Relaxed structures: Im-3m Li(110) on P4/mmm FePt(100)

8 cells of Li(110) on 7 of FePt(100), with [3-3-1] along [012]; the film is strained by +4.7% and −1.0% in the plane and +0.1% along its normal. The learned potential PET-MAD placed the film on the substrate, for up to three pairs of terminations. DFT then relaxed up to 6 Å on each side of the interface, with the rest of the substrate held and the rest of the film rigid, and the same atoms of each slab alone.

The interface (Fe35Li40Pt35), relaxed in r2SCAN+rVV10:
110
Lattice="2.7272 7.4183 0 -8.1816 3.7091 0 0 0 35.84" pbc="T T F"
Fe 0 0 6.641
Fe -5.454 3.709 6.641
Fe -2.727 3.709 6.641
Fe 0 3.709 6.641
Fe -5.454 7.418 6.641
Fe -2.727 7.418 6.641
Fe 0 7.418 6.641
Pt -4.091 1.855 8.005
Pt -1.364 1.855 8.005
Pt -6.818 5.564 8.005
Pt -4.091 5.564 8.005
Pt -1.364 5.564 8.005
Pt 1.364 5.564 8.005
Pt -4.091 9.273 8.005
Fe 0 0 9.368
Fe -5.454 3.709 9.368
Fe -2.727 3.709 9.368
Fe 0 3.709 9.368
Fe -5.454 7.418 9.368
Fe -2.727 7.418 9.368
Fe 0 7.418 9.368
Pt -4.091 1.855 10.732
Pt -1.364 1.855 10.732
Pt -6.818 5.564 10.732
Pt -4.091 5.564 10.732
Pt -1.364 5.564 10.732
Pt 1.364 5.564 10.732
Pt -4.091 9.273 10.732
Fe 0 0 12.096
Fe -5.454 3.709 12.096
Fe -2.727 3.709 12.096
Fe 0 3.709 12.096
Fe -5.454 7.418 12.096
Fe -2.727 7.418 12.096
Fe 0 7.418 12.096
Pt -4.091 1.855 13.459
Pt -1.364 1.855 13.459
Pt -6.818 5.564 13.459
Pt -4.091 5.564 13.459
Pt -1.364 5.564 13.459
Pt 1.364 5.564 13.459
Pt -4.091 9.273 13.459
Fe -0.002 0.001 14.813
Fe -5.453 3.711 14.804
Fe -2.735 3.711 14.807
Fe -0.007 3.712 14.795
Fe -5.449 7.415 14.794
Fe -2.718 7.416 14.808
Fe -0.002 7.416 14.807
Pt -4.09 1.856 16.183
Pt -1.367 1.871 16.178
Pt 1.362 5.538 16.166
Pt -6.817 5.588 16.167
Pt -4.087 5.559 16.187
Pt -1.366 5.564 16.191
Pt -4.088 9.26 16.172
Fe -0.003 0.003 17.492
Fe -5.448 3.706 17.517
Fe -5.442 7.412 17.546
Fe -0.004 7.425 17.517
Fe -2.725 3.705 17.575
Fe -0.011 3.711 17.555
Fe -2.722 7.42 17.567
Pt -6.814 5.545 18.934
Pt 1.361 5.576 18.928
Pt -4.103 9.293 18.948
Pt -1.351 1.835 18.972
Pt -4.091 1.861 18.986
Pt -4.083 5.54 18.982
Pt -1.37 5.584 18.988
Li -5.439 3.718 20.071
Li 0.046 3.722 20.131
Li -5.483 7.404 20.112
Li -0.049 7.404 20.053
Li -5.46 11.102 20.062
Li -2.612 3.698 20.187
Li -2.858 7.465 20.166
Li -1.515 1.518 21.662
Li -4.069 1.903 21.697
Li -6.933 5.344 21.7
Li 1.301 5.78 21.708
Li -3.984 9.521 21.705
Li -4.03 5.088 21.828
Li -1.579 6.142 21.837
Li -0.56 3.805 22.622
Li -5.307 7.347 22.658
Li -0.891 1.323 24.522
Li 1.155 3.642 24.522
Li -2.255 4.105 24.522
Li -5.663 4.569 24.522
Li -0.209 6.423 24.522
Li -3.618 6.887 24.522
Li -1.573 9.205 24.522
Li -4.982 9.669 24.522
Li -2.599 1.538 26.943
Li -0.554 3.856 26.943
Li -3.963 4.32 26.943
Li -7.372 4.784 26.943
Li 1.491 6.175 26.943
Li -1.918 6.638 26.943
Li -5.327 7.102 26.943
Li -3.281 9.42 26.943
Li -0.898 1.317 29.311
Li 1.147 3.636 29.311
Li -2.262 4.099 29.311
Li -5.671 4.563 29.311
Li -0.217 6.418 29.311
Li -3.626 6.881 29.311
Li -1.58 9.199 29.311
Li -4.989 9.663 29.311

The strained slab of Im-3m Li(110) alone (Li40), relaxed in r2SCAN+rVV10:
40
Lattice="2.7272 7.4183 0 -8.1816 3.7091 0 0 0 23.04" pbc="T T F"
Li -5.684 4.537 6.721
Li -0.911 1.296 6.764
Li 1.138 3.617 6.762
Li -2.269 4.082 6.762
Li -0.214 6.402 6.778
Li -3.63 6.848 6.76
Li -1.584 9.172 6.761
Li -5.002 9.634 6.774
Li -0.596 3.486 9.115
Li -4.015 3.983 9.111
Li -7.403 4.413 9.111
Li 1.433 5.808 9.129
Li -1.967 6.271 9.129
Li -5.376 6.749 9.131
Li 0.077 8.607 9.132
Li -3.317 9.04 9.128
Li -0.895 1.318 11.53
Li 1.15 3.636 11.53
Li -2.259 4.1 11.53
Li -5.668 4.564 11.53
Li -0.214 6.418 11.53
Li -3.623 6.882 11.53
Li -1.577 9.2 11.53
Li -4.986 9.664 11.53
Li -2.604 1.533 13.951
Li -0.558 3.851 13.951
Li -3.967 4.314 13.951
Li -7.377 4.778 13.951
Li 1.487 6.169 13.951
Li -1.922 6.633 13.951
Li -5.331 7.096 13.951
Li -3.286 9.415 13.951
Li -0.903 1.312 16.319
Li 1.143 3.63 16.319
Li -2.266 4.094 16.319
Li -5.675 4.558 16.319
Li -0.221 6.412 16.319
Li -3.63 6.876 16.319
Li -1.585 9.194 16.319
Li -4.994 9.658 16.319

The interface (Fe35Li40Pt35), relaxed in r2SCAN+rVV10:
110
Lattice="2.7272 7.4183 0 -8.1816 3.7091 0 0 0 35.84" pbc="T T F"
Pt -4.091 1.855 6.579
Pt -1.364 1.855 6.579
Pt -6.818 5.564 6.579
Pt -4.091 5.564 6.579
Pt -1.364 5.564 6.579
Pt 1.364 5.564 6.579
Pt -4.091 9.273 6.579
Fe 0 0 7.943
Fe -5.454 3.709 7.943
Fe -2.727 3.709 7.943
Fe 0 3.709 7.943
Fe -5.454 7.418 7.943
Fe -2.727 7.418 7.943
Fe 0 7.418 7.943
Pt -4.091 1.855 9.306
Pt -1.364 1.855 9.306
Pt -6.818 5.564 9.306
Pt -4.091 5.564 9.306
Pt -1.364 5.564 9.306
Pt 1.364 5.564 9.306
Pt -4.091 9.273 9.306
Fe 0 0 10.67
Fe -5.454 3.709 10.67
Fe -2.727 3.709 10.67
Fe 0 3.709 10.67
Fe -5.454 7.418 10.67
Fe -2.727 7.418 10.67
Fe 0 7.418 10.67
Pt -4.091 1.855 12.034
Pt -1.364 1.855 12.034
Pt -6.818 5.564 12.034
Pt -4.091 5.564 12.034
Pt -1.364 5.564 12.034
Pt 1.364 5.564 12.034
Pt -4.091 9.273 12.034
Fe 0 0 13.397
Fe -5.454 3.709 13.397
Fe -2.727 3.709 13.397
Fe 0 3.709 13.397
Fe -5.454 7.418 13.397
Fe -2.727 7.418 13.397
Fe 0 7.418 13.397
Pt -1.363 5.567 14.747
Pt 1.364 5.561 14.746
Pt -4.091 1.863 14.758
Pt -1.363 1.859 14.754
Pt -6.82 5.563 14.752
Pt -4.092 5.558 14.754
Pt -4.092 9.268 14.757
Fe -5.474 3.703 16.088
Fe -2.714 3.715 16.095
Fe 0.003 3.71 16.091
Fe -5.471 7.41 16.086
Fe -2.724 7.42 16.085
Fe 0.017 7.43 16.083
Fe 2.721 7.416 16.08
Pt -4.086 1.866 17.529
Pt -1.351 1.877 17.519
Pt 1.363 5.548 17.496
Pt -6.826 5.572 17.514
Pt -4.099 5.564 17.514
Pt -1.353 5.575 17.495
Pt -4.107 9.237 17.526
Fe -5.498 3.707 18.575
Fe -2.675 3.725 18.595
Fe -2.732 7.409 18.567
Fe 0.061 7.416 18.586
Fe 2.718 7.415 18.603
Fe 0.028 3.725 18.716
Fe -5.545 7.407 18.688
Li -4.148 5.503 20.131
Li -1.346 5.676 20.128
Li -1.433 1.803 20.218
Li -4.062 1.852 20.185
Li -6.946 5.441 20.229
Li 1.474 5.686 20.175
Li -3.978 9.252 20.219
Li 0.102 4.076 22.009
Li -5.563 7.256 22.034
Li -2.629 4.017 22.162
Li -2.905 7.056 22.203
Li 0.076 7.034 22.307
Li -5.603 4.414 22.498
Li -5.033 10.007 22.68
Li -0.678 1.561 22.84
Li -1.546 9.35 22.907
Li -2.476 2.022 24.982
Li -0.431 4.34 24.982
Li -3.84 4.804 24.982
Li -7.249 5.267 24.982
Li 1.615 6.658 24.982
Li -1.794 7.122 24.982
Li -5.203 7.586 24.982
Li -3.158 9.904 24.982
Li -0.776 1.773 27.403
Li -4.185 2.236 27.403
Li 1.27 4.091 27.403
Li -2.139 4.555 27.403
Li -5.548 5.018 27.403
Li -0.094 6.873 27.403
Li -3.503 7.337 27.403
Li -4.866 10.118 27.403
Li -2.483 2.016 29.771
Li -0.438 4.334 29.771
Li -3.847 4.798 29.771
Li -7.256 5.261 29.771
Li 1.607 6.652 29.771
Li -1.802 7.116 29.771
Li -5.211 7.58 29.771
Li -3.165 9.898 29.771
